Relaxed structures from a DFT study of these cases:
- a Si dangling bond (backed by two Si and one O) with P in place of the Si near the interface of Al2O3 on Si(001)
- a Si dangling bond (backed by two Si and one O) near the interface of Al2O3 on Si(001)

They can include metastable forms and reference structures, such as a clean host or a free molecule. Learned potentials proposed many of the starting structures, and made any amorphous part.

A periodic cell (Al54H3O93PSi103, charge +2), relaxed in r2SCAN:
254
Lattice="10.8885 0 0 0 10.8885 0 0.0498 0.3116 31.9149" pbc="T T T"
O 1.44 4.241 0.049
O 4.016 7.094 0.115
Si 8.357 2.576 0.54
Si 0.223 5.29 0.521
Si 5.088 5.919 0.523
Si 5.994 10.424 0.484
Si 7.727 8.758 0.628
Si 10.683 0.438 0.668
Si 2.553 3.182 0.688
Si 3.024 8.257 0.711
Si 6.854 1.335 1.834
Si 1.367 6.959 1.801
Si 6.79 6.973 1.829
Si 1.418 1.546 1.95
Si 9.55 4.162 1.87
Si 9.48 9.694 1.874
Si 4.09 4.339 1.978
Si 4.302 9.676 1.996
Si 5.503 2.837 3.145
Si 2.829 0.153 3.228
Si 8.191 5.589 3.156
Si 0.02 8.313 3.169
Si 8.193 0.134 3.342
Si 10.884 2.853 3.316
Si 2.693 5.66 3.308
Si 5.532 8.264 3.37
Si 6.843 4.215 4.534
Si 1.406 9.671 4.541
Si 4.143 1.537 4.589
Si 1.369 4.245 4.634
Si 9.545 6.956 4.551
Si 9.555 1.496 4.672
Si 4.095 6.957 4.666
Si 6.871 9.639 4.698
Si 0.059 0.122 5.967
Si 5.476 0.157 5.988
Si 2.759 2.873 5.968
Si 8.181 2.89 5.978
Si 5.483 5.557 5.954
Si 10.896 5.613 5.974
Si 2.736 8.338 5.984
Si 8.237 8.281 6.018
Si 1.403 1.495 7.326
Si 6.839 1.516 7.341
Si 4.121 4.223 7.321
Si 9.548 4.243 7.333
Si 6.84 6.92 7.332
Si 1.387 6.964 7.332
Si 4.103 9.683 7.34
Si 9.599 9.663 7.34
Si 2.744 0.139 8.725
Si 8.222 0.145 8.697
Si 0.023 2.86 8.695
Si 5.468 2.876 8.708
Si 2.767 5.59 8.689
Si 8.2 5.587 8.729
Si 0.048 8.319 8.725
Si 5.476 8.305 8.698
Si 4.117 1.502 10.043
Si 1.393 4.227 10.029
Si 6.858 9.669 10.042
Si 9.559 1.503 10.082
Si 6.839 4.219 10.066
Si 4.128 6.935 10.064
Si 9.566 6.972 10.06
Si 1.391 9.666 10.098
Si 5.512 0.171 11.402
Si 2.733 2.847 11.404
Si 0.043 5.603 11.404
Si 2.762 8.286 11.445
Si 10.903 0.132 11.483
Si 8.168 2.854 11.461
Si 5.52 5.6 11.46
Si 8.205 8.32 11.455
Si 4.155 4.161 12.708
Si 9.526 4.283 12.724
Si 4.181 9.666 12.703
Si 1.39 1.509 12.804
Si 1.397 6.92 12.807
Si 6.896 6.954 12.849
Si 6.819 1.493 12.858
Si 9.509 9.685 12.857
Si 10.825 2.923 14.082
Si 2.836 5.504 14.076
Si 5.533 8.4 14.149
Si 2.842 10.988 14.079
Si 5.43 2.874 14.225
Si 10.877 8.271 14.178
Si 8.138 0.146 14.302
Si 8.251 5.569 14.256
Si 4.255 6.877 15.33
Si 1.438 4.149 15.378
Si 1.434 9.661 15.37
Si 9.471 1.653 15.539
Si 4.077 1.46 15.578
Si 6.78 4.255 15.58
Si 9.597 6.935 15.67
Si 6.754 9.692 15.731
Si 0.416 0.561 16.455
Si 2.125 2.244 16.622
Si 2.7 8.111 16.619
Si 0.516 5.786 16.775
P 5.633 5.819 16.85
Si 7.969 8.093 17.031
Si 5.563 0.433 17.149
Si 7.912 2.739 17.083
O 1.58 6.998 17.105
O 6.863 6.862 17.2
O 6.927 1.393 17.523
O 3.603 8.716 17.788
H 0.062 0.244 17.861
O 0.417 5.023 18.201
O 2.195 2.329 18.266
O 8.503 8.725 18.398
O 8.287 3.357 18.492
O 5.159 0.361 18.763
Al 1.604 0.839 19.338
Al 1.018 3.621 19.288
O 1.497 10.019 19.254
Al 7.003 0.865 19.467
O 5.471 7.623 19.537
Al 3.759 8.239 19.453
O 8.763 0.595 19.607
O 2.461 4.654 19.617
O 0.313 2.033 19.672
O 5.375 4.701 19.791
Al 1.158 6.041 19.799
O 7.906 5.611 19.863
Al 6.234 6.14 20.018
O 2.254 7.465 19.973
Al 8.638 9.612 19.954
O 10.692 7.206 20.099
Al 7.632 3.775 20.184
O 6.57 2.3 20.322
O 6.896 10.13 20.315
Al 0.863 8.781 20.356
Al 4.41 11.055 20.472
O 2.872 1.022 20.555
Al 9.813 1.58 20.647
Al 3.887 4.419 20.578
O 0.215 4.683 20.567
Al 9.126 6.606 20.721
O 4.286 9.352 20.721
O 10.179 9.633 20.794
Al 6.039 8.657 20.997
O 8.095 8.098 21.096
O 9.063 3.111 21.179
O 4.124 3.026 21.63
O 6.075 6.662 21.753
O 5.24 0.714 21.933
O 10.626 0.921 22.045
O 6.92 4.064 22.048
O 3.401 5.502 21.997
Al 2.781 1.933 22.079
Al 5.84 2.494 22.082
O 1.386 9.211 22.107
Al 10.455 4.412 22.174
O 9.08 5.664 22.245
O 1.5 3.156 22.346
Al 10.64 10.025 22.521
Al 4.646 6.47 22.753
O 6.233 9.131 22.754
O 7.365 1.667 22.909
Al 8.21 8.442 22.905
Al 6.678 10.924 22.928
Al 8.325 3.112 22.989
Al 2.176 4.658 22.987
O 0.721 5.617 23.052
Al 7.23 5.566 23.114
O 10.002 8.3 23.177
O 8.369 10.219 23.246
O 3.983 7.961 23.276
O 2.158 0.924 23.353
Al 2.433 8.775 23.416
O 10.067 3.149 23.47
Al 0.401 1.77 23.555
O 5.292 2.726 23.964
O 5.492 5.559 23.965
Al 10.908 6.995 23.961
O 7.655 7.139 23.962
O 10.746 10.825 24.248
O 7.946 4.337 24.318
Al 4.986 9.178 24.287
O 2.993 4.118 24.426
O 5.755 10.825 24.517
O 1.467 7.852 24.583
Al 4.756 4.202 24.709
O 3.22 9.786 24.699
Al 9.133 10.484 24.846
Al 2.172 0.446 25.104
Al 5.089 1.422 25.097
O 1.039 2.046 25.328
O 10.252 6.152 25.36
Al 8.869 5.058 25.6
O 3.461 1.582 25.71
Al 7.397 7.674 25.656
O 5.708 8.281 25.651
O 8.552 9.044 25.697
Al 2.315 3.16 25.862
O 8.567 0.609 26.194
Al 1.993 8.428 26.217
O 7.718 6.091 26.449
O 1.449 10.213 26.435
O 4.494 4.346 26.484
O 5.887 2.025 26.565
O 1.848 4.91 26.554
O 9.871 4.224 26.818
O 3.467 7.437 26.761
Al 0.278 5.739 26.92
Al 3.39 5.704 27.063
Al 7.36 1.369 27.182
O 0.794 7.513 27.194
Al 5.184 8.108 27.422
Al 8.231 9.749 27.367
O 2.735 2.892 27.738
Al 4.729 2.863 27.675
O 7.252 8.285 27.679
Al 0.41 10.863 27.729
Al 9.673 2.977 27.996
O 9.943 9.721 27.961
O 7.964 2.644 28.185
Al 7.612 6.585 28.176
O 7.052 10.884 28.218
O 10.622 1.521 28.333
O 5.656 6.542 28.268
O 4.675 9.419 28.388
O 9.432 6.885 28.541
Al 10.64 8.129 28.495
O 0.512 5.22 28.689
O 4.433 1.35 28.772
O 3.315 5.28 28.847
Al 2.705 1.537 28.945
Al 1.908 4.192 28.866
O 1.794 10.938 28.931
O 5.598 3.772 28.959
Al 5.452 10.751 29.111
O 7.955 5.22 29.302
Al 5 5.396 29.412
Al 7.28 3.632 29.528
Al 9.807 5.404 29.617
O 9.901 3.507 29.693
O 1.653 2.691 29.901
O 0.561 8.568 29.907
Al 10.858 2.07 30.161
Al 1.397 9.938 30.367
O 5.695 10.914 30.839
O 0.384 0.428 31.028
O 5.512 5.549 31.038
O 7.516 3.158 31.16
O 10.274 6.01 31.176
H 8.205 8.687 31.165
H 3.43 2.869 31.536
O 2.606 9.635 31.518
O 9.772 1.983 31.896

A periodic cell (Al54H3O93PSi103, charge +1, net moment 1 μB), relaxed in r2SCAN:
254
Lattice="10.8885 0 0 0 10.8885 0 0.0498 0.3116 31.9149" pbc="T T T"
O 1.45 4.246 0.04
O 4.031 7.098 0.109
Si 8.368 2.582 0.54
Si 0.235 5.296 0.519
Si 5.103 5.923 0.523
Si 6.005 10.43 0.484
Si 7.737 8.764 0.63
Si 10.695 0.443 0.669
Si 2.563 3.189 0.687
Si 3.038 8.259 0.71
Si 6.866 1.34 1.833
Si 1.381 6.964 1.801
Si 6.804 6.976 1.83
Si 1.431 1.552 1.95
Si 9.563 4.167 1.869
Si 9.493 9.699 1.874
Si 4.104 4.344 1.976
Si 4.313 9.682 1.994
Si 5.516 2.843 3.145
Si 2.842 0.159 3.227
Si 8.205 5.594 3.155
Si 0.034 8.318 3.167
Si 8.207 0.139 3.341
Si 0.008 2.859 3.315
Si 2.708 5.663 3.306
Si 5.544 8.27 3.367
Si 6.857 4.221 4.537
Si 1.419 9.678 4.543
Si 4.156 1.542 4.591
Si 1.383 4.25 4.636
Si 9.558 6.961 4.554
Si 9.567 1.503 4.675
Si 4.108 6.962 4.668
Si 6.883 9.645 4.699
Si 0.073 0.129 5.963
Si 5.49 0.162 5.985
Si 2.772 2.879 5.965
Si 8.195 2.895 5.975
Si 0.022 5.618 5.969
Si 5.496 5.564 5.95
Si 2.751 8.342 5.979
Si 8.249 8.287 6.012
Si 1.416 1.502 7.328
Si 6.852 1.523 7.344
Si 4.135 4.228 7.322
Si 9.561 4.25 7.334
Si 6.853 6.927 7.334
Si 1.401 6.97 7.333
Si 4.116 9.689 7.339
Si 9.611 9.67 7.339
Si 2.759 0.145 8.716
Si 8.236 0.151 8.69
Si 0.036 2.867 8.688
Si 5.481 2.882 8.703
Si 2.78 5.596 8.682
Si 8.215 5.593 8.722
Si 0.062 8.326 8.716
Si 5.489 8.312 8.691
Si 4.128 1.508 10.042
Si 1.406 4.234 10.028
Si 6.871 9.677 10.04
Si 9.573 1.51 10.082
Si 6.852 4.228 10.065
Si 4.141 6.943 10.062
Si 9.58 6.981 10.058
Si 1.403 9.674 10.094
Si 5.526 0.178 11.393
Si 2.747 2.852 11.393
Si 0.058 5.613 11.394
Si 5.536 5.61 11.449
Si 2.773 8.293 11.433
Si 8.219 8.327 11.443
Si 0.03 0.14 11.475
Si 8.181 2.861 11.45
Si 4.165 4.173 12.699
Si 9.54 4.291 12.719
Si 4.191 9.673 12.696
Si 1.403 1.518 12.802
Si 1.409 6.931 12.803
Si 6.911 6.966 12.845
Si 6.833 1.5 12.855
Si 9.524 9.689 12.852
Si 10.841 2.934 14.069
Si 2.851 5.512 14.059
Si 5.544 8.403 14.134
Si 2.855 10.994 14.068
Si 5.443 2.884 14.206
Si 8.267 5.582 14.242
Si 10.889 8.28 14.17
Si 8.153 0.153 14.289
Si 4.253 6.896 15.325
Si 1.447 4.169 15.372
Si 1.448 9.667 15.366
Si 9.484 1.667 15.531
Si 4.09 1.471 15.568
Si 6.788 4.272 15.567
Si 9.609 6.946 15.673
Si 6.766 9.695 15.723
Si 0.437 0.582 16.434
Si 2.142 2.262 16.598
Si 2.707 8.116 16.612
Si 0.525 5.798 16.764
P 5.639 5.829 16.832
Si 7.976 8.1 17.016
Si 5.577 0.436 17.121
Si 7.92 2.753 17.061
O 1.588 7.006 17.125
O 6.867 6.871 17.212
O 6.94 1.4 17.513
O 3.603 8.73 17.787
H 0.103 0.277 17.85
O 0.425 5.034 18.2
O 2.2 2.341 18.251
O 8.502 8.73 18.395
O 8.283 3.361 18.482
O 5.178 0.365 18.746
Al 1.611 0.845 19.311
Al 1.044 3.624 19.264
O 1.501 10.024 19.259
Al 7.012 0.877 19.435
Al 3.756 8.253 19.445
O 5.467 7.631 19.54
O 8.773 0.604 19.596
O 2.485 4.663 19.594
O 0.328 2.043 19.669
O 5.403 4.696 19.793
Al 1.166 6.044 19.772
O 7.914 5.621 19.851
Al 8.643 9.626 19.939
Al 6.244 6.151 19.997
O 2.259 7.47 19.977
O 10.697 7.206 20.091
Al 7.625 3.783 20.161
O 6.576 2.298 20.317
Al 0.866 8.782 20.349
O 6.903 10.15 20.317
Al 4.428 11.066 20.446
O 2.887 1.03 20.53
Al 9.822 1.595 20.63
Al 3.902 4.422 20.563
O 0.256 4.679 20.569
Al 9.124 6.625 20.703
O 4.291 9.366 20.713
O 10.179 9.632 20.791
Al 6.043 8.672 20.984
O 8.092 8.109 21.088
O 9.066 3.127 21.163
O 4.134 3.032 21.62
O 6.085 6.656 21.745
O 5.234 0.723 21.929
O 10.624 0.929 22.035
O 6.926 4.066 22.043
O 3.407 5.5 21.987
Al 2.808 1.917 22.066
Al 5.847 2.498 22.069
O 1.388 9.212 22.101
Al 10.445 4.43 22.154
O 9.083 5.682 22.229
O 1.521 3.129 22.361
Al 10.647 10.033 22.511
Al 4.65 6.472 22.738
O 6.234 9.135 22.746
O 7.369 1.671 22.902
Al 8.215 8.449 22.895
Al 6.679 10.928 22.915
Al 8.329 3.117 22.974
Al 2.18 4.651 22.972
O 0.725 5.612 23.046
Al 7.231 5.575 23.097
O 10.006 8.304 23.171
O 8.37 10.224 23.243
O 2.177 0.903 23.337
O 3.988 7.965 23.264
O 10.073 3.163 23.449
Al 2.437 8.777 23.407
Al 0.424 1.795 23.521
Al 10.914 6.996 23.948
O 5.297 2.731 23.959
O 5.495 5.568 23.958
O 7.66 7.146 23.953
O 10.758 10.825 24.239
O 7.954 4.346 24.305
Al 4.991 9.179 24.279
O 3.001 4.13 24.418
O 5.751 10.828 24.506
O 1.473 7.849 24.572
Al 4.762 4.209 24.7
O 3.218 9.771 24.712
Al 9.144 10.489 24.837
Al 2.165 0.448 25.091
Al 5.09 1.425 25.089
O 1.048 2.058 25.301
O 10.258 6.157 25.351
Al 8.876 5.061 25.59
Al 7.406 7.679 25.646
O 5.717 8.286 25.644
O 3.461 1.582 25.699
O 8.56 9.049 25.692
Al 2.323 3.165 25.849
O 8.572 0.614 26.185
Al 2.007 8.44 26.199
O 7.726 6.096 26.441
O 1.449 10.223 26.431
O 4.503 4.35 26.477
O 1.856 4.916 26.544
O 5.89 2.026 26.558
O 9.878 4.226 26.808
O 3.477 7.441 26.754
Al 0.287 5.746 26.91
Al 3.398 5.708 27.056
Al 7.367 1.375 27.175
O 0.806 7.522 27.18
Al 5.192 8.113 27.415
Al 8.237 9.755 27.359
O 2.742 2.897 27.729
Al 4.736 2.869 27.67
O 7.26 8.29 27.673
Al 0.417 10.866 27.732
Al 9.681 2.982 27.991
O 9.948 9.726 27.954
O 7.971 2.65 28.177
Al 7.622 6.59 28.168
O 7.06 10.889 28.211
O 10.627 1.524 28.33
O 5.664 6.546 28.262
O 4.687 9.426 28.379
O 9.444 6.889 28.529
Al 10.65 8.134 28.482
O 0.522 5.227 28.678
O 4.44 1.356 28.767
O 3.324 5.284 28.839
Al 2.711 1.544 28.94
Al 1.915 4.197 28.863
O 1.804 10.943 28.927
O 5.607 3.779 28.952
Al 5.461 10.756 29.11
O 7.966 5.226 29.294
Al 5.008 5.402 29.409
Al 7.289 3.639 29.525
Al 9.818 5.411 29.613
O 9.911 3.515 29.683
O 1.657 2.696 29.892
O 0.572 8.578 29.89
Al 10.862 2.077 30.166
Al 1.408 9.943 30.367
O 5.707 10.919 30.834
O 0.396 0.432 31.025
O 5.525 5.556 31.031
O 7.532 3.164 31.153
O 10.291 6.017 31.167
H 8.21 8.696 31.163
H 3.434 2.877 31.529
O 2.621 9.63 31.507
O 9.786 1.989 31.885

A periodic cell (Al54H3O93PSi103), relaxed in r2SCAN:
254
Lattice="10.8885 0 0 0 10.8885 0 0.0498 0.3116 31.9149" pbc="T T T"
O 1.395 4.199 0.092
O 3.98 7.077 0.13
Si 8.331 2.572 0.539
Si 0.195 5.271 0.548
Si 5.06 5.907 0.533
Si 5.97 10.412 0.494
Si 10.658 0.446 0.668
Si 2.518 3.15 0.725
Si 2.996 8.239 0.747
Si 7.695 8.737 0.652
Si 6.828 1.324 1.84
Si 1.339 6.937 1.831
Si 9.511 4.149 1.892
Si 6.754 6.953 1.856
Si 9.459 9.685 1.875
Si 1.382 1.521 1.987
Si 4.066 4.319 1.989
Si 4.279 9.66 2.02
Si 5.469 2.813 3.162
Si 8.15 5.566 3.182
Si 10.872 8.293 3.184
Si 2.794 0.123 3.254
Si 8.164 0.114 3.348
Si 10.841 2.833 3.339
Si 2.665 5.629 3.327
Si 5.498 8.243 3.396
Si 4.109 1.509 4.614
Si 6.804 4.188 4.565
Si 9.508 6.933 4.577
Si 1.367 9.641 4.573
Si 9.515 1.471 4.7
Si 1.336 4.218 4.66
Si 4.059 6.928 4.696
Si 6.842 9.618 4.72
Si 0.017 0.092 5.987
Si 5.44 0.125 6.006
Si 2.719 2.84 5.986
Si 8.138 2.856 5.998
Si 5.434 5.522 5.979
Si 10.858 5.582 5.987
Si 2.695 8.301 6.004
Si 8.196 8.254 6.035
Si 1.362 1.462 7.355
Si 6.798 1.482 7.375
Si 4.077 4.179 7.358
Si 9.507 4.21 7.355
Si 1.346 6.926 7.363
Si 6.795 6.889 7.357
Si 4.062 9.648 7.364
Si 9.558 9.629 7.372
Si 2.698 0.098 8.737
Si 8.177 0.107 8.719
Si 5.421 2.826 8.735
Si 10.862 2.821 8.705
Si 2.716 5.545 8.709
Si 8.149 5.545 8.732
Si 5.428 8.268 8.713
Si 10.894 8.279 8.742
Si 4.07 1.443 10.084
Si 9.523 1.458 10.114
Si 1.337 4.182 10.058
Si 6.798 4.173 10.091
Si 4.086 6.885 10.086
Si 9.506 6.932 10.073
Si 1.352 9.623 10.126
Si 6.813 9.627 10.072
Si 2.675 2.794 11.411
Si 10.844 5.548 11.4
Si 2.718 8.23 11.45
Si 5.45 10.986 11.44
Si 8.119 2.803 11.474
Si 5.484 5.554 11.466
Si 8.16 8.28 11.467
Si 10.862 10.972 11.504
Si 4.098 4.125 12.712
Si 1.352 1.453 12.841
Si 9.459 4.233 12.768
Si 1.296 6.891 12.785
Si 4.136 9.566 12.764
Si 6.785 1.424 12.874
Si 6.856 6.914 12.873
Si 9.456 9.643 12.892
Si 2.689 5.44 14.004
Si 10.776 2.868 14.089
Si 2.803 10.913 14.096
Si 5.346 2.8 14.207
Si 10.821 8.225 14.195
Si 5.509 8.3 14.216
Si 8.195 5.555 14.284
Si 8.082 10.967 14.335
Si 4.152 6.754 15.319
Si 1.394 4.079 15.394
Si 1.395 9.596 15.403
Si 4.057 1.364 15.597
Si 9.44 1.597 15.553
Si 6.719 4.202 15.581
Si 9.578 6.888 15.723
Si 6.756 9.579 15.81
P 4.801 4.951 16.417
Si 0.391 0.518 16.499
Si 2.131 2.184 16.62
Si 2.642 8.029 16.656
Si 0.486 5.711 16.794
Si 5.578 0.353 17.148
Si 7.877 2.704 17.06
O 1.525 6.941 17.198
Si 8.02 8.039 17.152
O 6.938 1.339 17.53
O 7.036 6.792 17.476
O 3.608 8.636 17.772
H 10.913 0.225 17.906
O 0.423 4.947 18.228
O 2.254 2.314 18.265
O 8.212 3.4 18.439
O 8.62 8.824 18.427
O 5.176 0.31 18.761
Al 6.468 6.226 19.052
Al 1.178 3.62 19.293
O 1.567 10.031 19.252
Al 1.691 0.846 19.37
Al 7.041 0.89 19.459
O 2.619 4.719 19.502
O 5.591 4.785 19.544
O 5.502 7.605 19.527
Al 3.821 8.241 19.463
O 8.807 0.661 19.64
O 0.415 2.054 19.729
Al 1.236 6.068 19.742
O 8.003 5.691 19.784
O 2.303 7.492 19.982
Al 8.691 9.696 19.983
Al 7.553 3.894 20.133
O 10.745 7.219 20.073
O 6.59 2.325 20.303
O 6.918 10.172 20.348
Al 4.095 4.535 20.436
Al 0.917 8.798 20.352
O 2.992 1.007 20.546
Al 4.518 10.997 20.485
O 0.449 4.686 20.614
Al 9.858 1.67 20.654
Al 9.131 6.716 20.666
O 4.359 9.306 20.766
O 10.254 9.689 20.803
Al 6.143 8.519 21.034
O 9.075 3.215 21.105
O 8.158 8.195 21.107
O 4.247 3.12 21.495
O 6.167 6.782 21.831
O 3.508 5.548 21.907
O 5.239 0.771 21.972
Al 5.899 2.541 22.043
O 6.934 4.13 21.996
O 10.623 0.989 22.095
Al 3.004 1.937 22.056
Al 10.463 4.57 22.115
O 1.447 9.229 22.1
O 9.118 5.771 22.181
O 1.684 3.133 22.347
Al 10.724 10.07 22.532
Al 4.714 6.527 22.718
O 6.314 9.191 22.784
O 7.411 1.736 22.884
Al 8.376 3.198 22.909
Al 2.258 4.713 22.883
Al 8.259 8.51 22.927
Al 6.736 10.977 22.94
O 0.795 5.676 23.017
Al 7.227 5.677 23.023
O 10.052 8.342 23.171
O 2.248 0.936 23.292
O 4.028 7.996 23.299
O 8.445 10.289 23.291
Al 0.564 1.975 23.401
O 10.148 3.284 23.359
Al 2.478 8.796 23.419
O 5.267 2.757 23.923
Al 0.072 7.035 23.939
O 5.525 5.606 23.962
O 7.742 7.183 23.979
O 7.991 4.408 24.242
Al 5.037 9.212 24.28
O 10.913 10.732 24.287
O 3.016 4.229 24.398
O 5.777 10.871 24.52
O 1.511 7.869 24.584
Al 4.78 4.252 24.674
O 3.223 9.796 24.736
Al 9.264 10.495 24.866
Al 2.087 0.454 25.034
Al 5.056 1.451 25.062
O 1.045 2.132 25.213
O 10.299 6.179 25.334
Al 8.894 5.104 25.548
O 3.427 1.604 25.659
Al 7.448 7.711 25.65
O 5.76 8.326 25.658
O 8.617 9.072 25.724
Al 2.348 3.189 25.795
O 8.635 0.639 26.191
Al 2.043 8.483 26.198
O 7.759 6.124 26.444
O 5.888 2.038 26.53
O 4.523 4.368 26.458
O 1.475 10.257 26.473
O 1.873 4.914 26.583
O 9.882 4.252 26.786
O 3.507 7.465 26.753
Al 0.299 5.772 26.899
Al 3.43 5.731 27.035
Al 7.378 1.389 27.131
O 0.831 7.546 27.182
Al 5.221 8.135 27.416
Al 8.267 9.777 27.375
O 2.774 2.898 27.7
Al 4.752 2.888 27.652
O 7.286 8.316 27.696
Al 0.441 10.879 27.764
Al 9.687 2.999 27.962
O 9.969 9.748 27.994
O 7.977 2.665 28.146
Al 7.642 6.61 28.169
O 7.072 10.919 28.195
O 10.653 1.552 28.316
O 5.687 6.565 28.264
O 4.705 9.44 28.388
O 9.459 6.913 28.547
Al 10.677 8.147 28.49
O 0.518 5.245 28.672
O 4.463 1.376 28.767
Al 1.927 4.219 28.77
O 3.343 5.3 28.816
Al 2.733 1.57 28.932
O 5.624 3.796 28.937
O 1.824 10.97 28.966
Al 5.478 10.776 29.105
O 7.974 5.241 29.294
Al 5.02 5.414 29.399
Al 7.307 3.645 29.506
Al 9.826 5.422 29.61
O 9.901 3.522 29.669
O 1.669 2.739 29.855
O 0.597 8.59 29.901
Al 10.883 2.107 30.146
Al 1.411 9.964 30.39
O 5.697 10.911 30.84
O 0.387 0.461 31.027
O 5.496 5.56 31.037
O 7.514 3.162 31.141
O 10.279 6.002 31.182
H 8.158 8.658 31.186
H 3.372 2.816 31.569
O 2.583 9.636 31.567
O 9.755 1.993 31.894
